Relaxed crystal structures

K5OCl (C2/c), relaxed in r2SCAN+rVV10:
{"group": "C2/c", "cell": {"a": 12.947, "b": 8.818, "c": 10.326, "beta": 113.71}, "sites": [["K", "4e", 0, 0.0718, 0.25], ["K", "8f", 0.0162, 0.2866, 0.9681], ["K", "8f", 0.2233, 0.0207, 0.6157], ["O", "4a", 0, 0, 0], ["Cl", "4e", 0, 0.4381, 0.25]]}

K3Tc4O12 (Im-3m), relaxed in r2SCAN+rVV10:
{"group": "Im-3m", "cell": {"a": 7.666}, "sites": [["K", "6b", 0, 0.5, 0.5], ["Tc", "8c", 0.25, 0.25, 0.25], ["O", "24h", 0, 0.2505, 0.2505]]}

K3Tc4O12 (P4/mmm), relaxed in r2SCAN+rVV10:
{"group": "P4/mmm", "cell": {"a": 7.668, "c": 3.832}, "sites": [["K", "1c", 0.5, 0.5, 0], ["K", "2f", 0, 0.5, 0], ["Tc", "4k", 0.2453, 0.2453, 0.5], ["O", "4j", 0.2483, 0.2483, 0], ["O", "4m", 0.2477, 0, 0.5], ["O", "4o", 0.2477, 0.5, 0.5]]}

K3Tc4O12 (P23), relaxed in r2SCAN+rVV10:
{"group": "P23", "cell": {"a": 9.272}, "sites": [["K", "1a", 0, 0, 0], ["K", "4e", 0.2156, 0.2156, 0.2156], ["K", "4e", 0.6797, 0.6797, 0.6797], ["Tc", "6g", 0.1381, 0, 0.5], ["Tc", "6h", 0.3615, 0.5, 0], ["O", "6f", 0.3386, 0, 0], ["O", "6i", 0.16, 0.5, 0.5], ["O", "12j", -0.0064, 0.3645, 0.2972], ["O", "12j", 0.4947, 0.8644, 0.7971]]}

K3Tc4O12 (P4/mmm), relaxed in r2SCAN+rVV10:
{"group": "P4/mmm", "cell": {"a": 3.834, "c": 15.362}, "sites": [["K", "2g", 0, 0, 0.246], ["K", "1b", 0, 0, 0.5], ["Tc", "2h", 0.5, 0.5, 0.1194], ["Tc", "2h", 0.5, 0.5, 0.3734], ["O", "1c", 0.5, 0.5, 0], ["O", "2h", 0.5, 0.5, 0.2476], ["O", "1d", 0.5, 0.5, 0.5], ["O", "4i", 0, 0.5, 0.1219], ["O", "4i", 0, 0.5, 0.3737]]}
